Relaxed point defects in Sc2ZnN (P4/nmm)

Each is one defect in a periodic cell, named by the atoms that it adds and removes. Nearby atoms may have rearranged, and its site needn't be the most stable one. Unless it was free, the lattice is the bulk crystal's, which may come from another functional.

One N vacancy (N17Sc36Zn18, net moment 20.4 μB), relaxed in r2SCAN:
71
Lattice="9.6116 0 0 0 9.6116 0 0 0 11.7338" pbc="T T T"
Sc 3.998 0.801 1.053
Sc 7.216 0.801 1.053
Sc 0.801 3.998 1.053
Sc 4.008 4.008 1.056
Sc 7.205 4.008 1.056
N 5.607 5.607 1.15
Sc 0.801 7.216 1.053
Sc 4.008 7.205 1.056
Sc 7.205 7.205 1.056
Sc 0.801 0.801 1.19
N 2.402 2.402 1.154
N 5.607 2.401 1.152
N 8.812 2.402 1.154
N 2.401 5.607 1.152
N 8.813 5.607 1.152
N 2.402 8.812 1.154
N 5.607 8.813 1.152
N 8.812 8.812 1.154
Sc 2.417 2.417 3.337
Sc 5.607 2.407 3.321
Sc 8.797 2.417 3.337
Sc 2.407 5.607 3.321
Sc 5.607 5.607 3.315
Sc 8.806 5.607 3.321
Sc 2.417 8.797 3.337
Sc 5.607 8.806 3.321
Sc 8.797 8.797 3.337
Zn 0.801 0.801 5.12
Zn 4.024 0.801 5.153
Zn 7.19 0.801 5.153
Zn 0.801 4.024 5.153
Zn 4.033 4.033 5.157
Zn 7.181 4.033 5.157
Zn 0.801 7.19 5.153
Zn 4.033 7.181 5.157
Zn 7.181 7.181 5.157
Zn 2.44 2.44 6.517
Zn 8.774 2.44 6.517
Zn 2.44 8.774 6.517
Zn 8.774 8.774 6.517
Zn 5.607 2.397 6.581
Zn 2.397 5.607 6.581
Zn 5.607 5.607 6.577
Zn 8.817 5.607 6.581
Zn 5.607 8.817 6.581
Sc 0.801 0.801 8.194
Sc 3.967 0.801 8.418
Sc 7.247 0.801 8.418
Sc 0.801 3.967 8.418
Sc 4.009 4.009 8.405
Sc 7.204 4.009 8.405
Sc 0.801 7.247 8.418
Sc 4.009 7.204 8.405
Sc 7.204 7.204 8.405
N 3.982 0.801 10.591
N 7.231 0.801 10.591
N 0.801 3.982 10.591
N 4.001 4.001 10.593
N 7.213 4.001 10.593
N 0.801 7.231 10.591
N 4.001 7.213 10.593
N 7.213 7.213 10.593
Sc 2.446 2.446 10.684
Sc 5.607 2.401 10.684
Sc 8.767 2.446 10.684
Sc 2.401 5.607 10.684
Sc 5.607 5.607 10.683
Sc 8.812 5.607 10.684
Sc 2.446 8.767 10.684
Sc 5.607 8.812 10.684
Sc 8.767 8.767 10.684
